Relaxed structures: CdGaSbS

Biaxial strain was applied to CdGaSbS in the (11-20) plane. Positive strain is tensile. Indices refer to the conventional cell of the ordered crystal (R3m). The atoms and the rest of the lattice relaxed, so that the only stress is the imposed one.

CdGaSbS (R3m), relaxed in MS-PBEl (VASP):
{"group": "R3m", "cell": {"a": 4.289, "c": 20.839}, "sites": [["Cd", "3a", 0, 0, 0.9994], ["Ga", "3a", 0, 0, 0.4891], ["S", "3a", 0, 0, 0.3766], ["Sb", "3a", 0, 0, 0.8658]]}

CdGaSbS (R3m), -0.8% biaxial strain in the (11-20) plane, relaxed in HSE06 (VASP):
{"group": "Cm", "cell": {"a": 7.331, "b": 4.289, "c": 7.288, "beta": 109.59}, "sites": [["Cd", "2a", 0.499, 0.5, 0.0006], ["Ga", "2a", 0.4889, 0, 0.4675], ["S", "2a", 0.3765, 0, 0.1284], ["Sb", "2a", 0.3663, 0.5, 0.5959]]}

CdGaSbS (R3m), -0.8% biaxial strain in the (11-20) plane, relaxed in PBEsol (Quantum ESPRESSO):
{"group": "Cm", "cell": {"a": 7.267, "b": 4.255, "c": 7.222, "beta": 109.6}, "sites": [["Cd", "2a", 0.4992, 0.5, 0.0017], ["Ga", "2a", 0.4888, 0, 0.4674], ["S", "2a", 0.3758, 0, 0.126], ["Sb", "2a", 0.367, 0.5, 0.5972]]}

CdGaSbS (R3m), -0.8% biaxial strain in the (11-20) plane, relaxed in r2SCAN (VASP):
{"group": "Cm", "cell": {"a": 7.321, "b": 4.285, "c": 7.284, "beta": 109.58}, "sites": [["Cd", "2a", 0.4987, 0.5, 0.0002], ["Ga", "2a", 0.4891, 0, 0.4677], ["S", "2a", 0.3765, 0, 0.1285], ["Sb", "2a", 0.3666, 0.5, 0.596]]}

CdGaSbS (R3m), -0.8% biaxial strain in the (11-20) plane, relaxed in MS-PBEl (VASP):
{"group": "Cm", "cell": {"a": 7.371, "b": 4.312, "c": 7.314, "beta": 109.63}, "sites": [["Cd", "2a", 0.4978, 0.5, 0.9992], ["Ga", "2a", 0.4894, 0, 0.4672], ["S", "2a", 0.3761, 0, 0.1286], ["Sb", "2a", 0.3674, 0.5, 0.5974]]}

CdGaSbS (R3m), -1.6% biaxial strain in the (11-20) plane, relaxed in HSE06 (VASP):
{"group": "Cm", "cell": {"a": 7.272, "b": 4.314, "c": 7.229, "beta": 109.59}, "sites": [["Cd", "2a", 0.4981, 0.5, 0.0015], ["Ga", "2a", 0.4886, 0, 0.468], ["S", "2a", 0.3768, 0, 0.1273], ["Sb", "2a", 0.3673, 0.5, 0.5956]]}

CdGaSbS (R3m), -1.6% biaxial strain in the (11-20) plane, relaxed in PBEsol (Quantum ESPRESSO):
{"group": "Cm", "cell": {"a": 7.209, "b": 4.282, "c": 7.164, "beta": 109.6}, "sites": [["Cd", "2a", 0.4978, 0.5, 0.0027], ["Ga", "2a", 0.4888, 0, 0.4679], ["S", "2a", 0.3758, 0, 0.1249], ["Sb", "2a", 0.3684, 0.5, 0.5969]]}

CdGaSbS (R3m), -1.6% biaxial strain in the (11-20) plane, relaxed in r2SCAN (VASP):
{"group": "Cm", "cell": {"a": 7.262, "b": 4.311, "c": 7.225, "beta": 109.58}, "sites": [["Cd", "2a", 0.4978, 0.5, 0.0013], ["Ga", "2a", 0.4886, 0, 0.4681], ["S", "2a", 0.3769, 0, 0.1273], ["Sb", "2a", 0.3675, 0.5, 0.5957]]}

CdGaSbS (R3m), -2.4% biaxial strain in the (11-20) plane, relaxed in HSE06 (VASP):
{"group": "Cm", "cell": {"a": 7.213, "b": 4.341, "c": 7.17, "beta": 109.59}, "sites": [["Cd", "2a", 0.4965, 0.5, 0.0026], ["Ga", "2a", 0.4888, 0, 0.4685], ["S", "2a", 0.3766, 0, 0.1261], ["Sb", "2a", 0.3689, 0.5, 0.5953]]}

CdGaSbS (R3m), -2.4% biaxial strain in the (11-20) plane, relaxed in PBEsol (Quantum ESPRESSO):
{"group": "Cm", "cell": {"a": 7.15, "b": 4.311, "c": 7.106, "beta": 109.6}, "sites": [["Cd", "2a", 0.496, 0.5, 0.0039], ["Ga", "2a", 0.489, 0, 0.4684], ["S", "2a", 0.3756, 0, 0.1236], ["Sb", "2a", 0.3701, 0.5, 0.5965]]}

CdGaSbS (R3m), -2.4% biaxial strain in the (11-20) plane, relaxed in r2SCAN (VASP):
{"group": "Cm", "cell": {"a": 7.203, "b": 4.339, "c": 7.167, "beta": 109.58}, "sites": [["Cd", "2a", 0.496, 0.5, 0.0023], ["Ga", "2a", 0.489, 0, 0.4686], ["S", "2a", 0.3766, 0, 0.1261], ["Sb", "2a", 0.3692, 0.5, 0.5954]]}

CdGaSbS (R3m), -2.4% biaxial strain in the (11-20) plane, relaxed in LDA (GPAW):
{"group": "Cm", "cell": {"a": 7.069, "b": 4.263, "c": 7.033, "beta": 109.58}, "sites": [["Cd", "2a", 0.4964, 0.5, 0.0038], ["Ga", "2a", 0.489, 0, 0.4698], ["S", "2a", 0.3752, 0, 0.121], ["Sb", "2a", 0.3702, 0.5, 0.5977]]}

CdGaSbS (R3m), -2.4% biaxial strain in the (11-20) plane, relaxed in MS-PBEl (VASP):
{"group": "Cm", "cell": {"a": 7.252, "b": 4.358, "c": 7.196, "beta": 109.63}, "sites": [["Cd", "2a", 0.4921, 0.5, 0.0012], ["Ga", "2a", 0.4925, 0, 0.4679], ["S", "2a", 0.3735, 0, 0.1263], ["Sb", "2a", 0.3727, 0.5, 0.5969]]}

CdGaSbS (R3m), -2.4% biaxial strain in the (11-20) plane, other dimensions held, relaxed in HSE06 (VASP):
{"group": "Cm", "cell": {"a": 7.213, "b": 4.267, "c": 7.17, "beta": 109.59}, "sites": [["Cd", "2a", 0.4978, 0.5, 0.0018], ["Ga", "2a", 0.4889, 0, 0.4679], ["S", "2a", 0.3763, 0, 0.1265], ["Sb", "2a", 0.3677, 0.5, 0.5962]]}

CdGaSbS (R3m), -2.4% biaxial strain in the (11-20) plane, other dimensions held, relaxed in PBEsol (Quantum ESPRESSO):
{"group": "Cm", "cell": {"a": 7.15, "b": 4.23, "c": 7.106, "beta": 109.6}, "sites": [["Cd", "2a", 0.4979, 0.5, 0.003], ["Ga", "2a", 0.489, 0, 0.4677], ["S", "2a", 0.3754, 0, 0.1242], ["Sb", "2a", 0.3685, 0.5, 0.5975]]}

CdGaSbS (R3m), -2.4% biaxial strain in the (11-20) plane, other dimensions held, relaxed in r2SCAN (VASP):
{"group": "Cm", "cell": {"a": 7.203, "b": 4.261, "c": 7.167, "beta": 109.58}, "sites": [["Cd", "2a", 0.4977, 0.5, 0.0015], ["Ga", "2a", 0.4889, 0, 0.4681], ["S", "2a", 0.3764, 0, 0.1267], ["Sb", "2a", 0.3678, 0.5, 0.5962]]}

CdGaSbS (R3m), -2.4% biaxial strain in the (11-20) plane, other dimensions held, relaxed in MS-PBEl (VASP):
{"group": "Cm", "cell": {"a": 7.252, "b": 4.29, "c": 7.196, "beta": 109.63}, "sites": [["Cd", "2a", 0.4935, 0.5, 0.0004], ["Ga", "2a", 0.4925, 0, 0.4678], ["S", "2a", 0.3733, 0, 0.1268], ["Sb", "2a", 0.3714, 0.5, 0.5974]]}
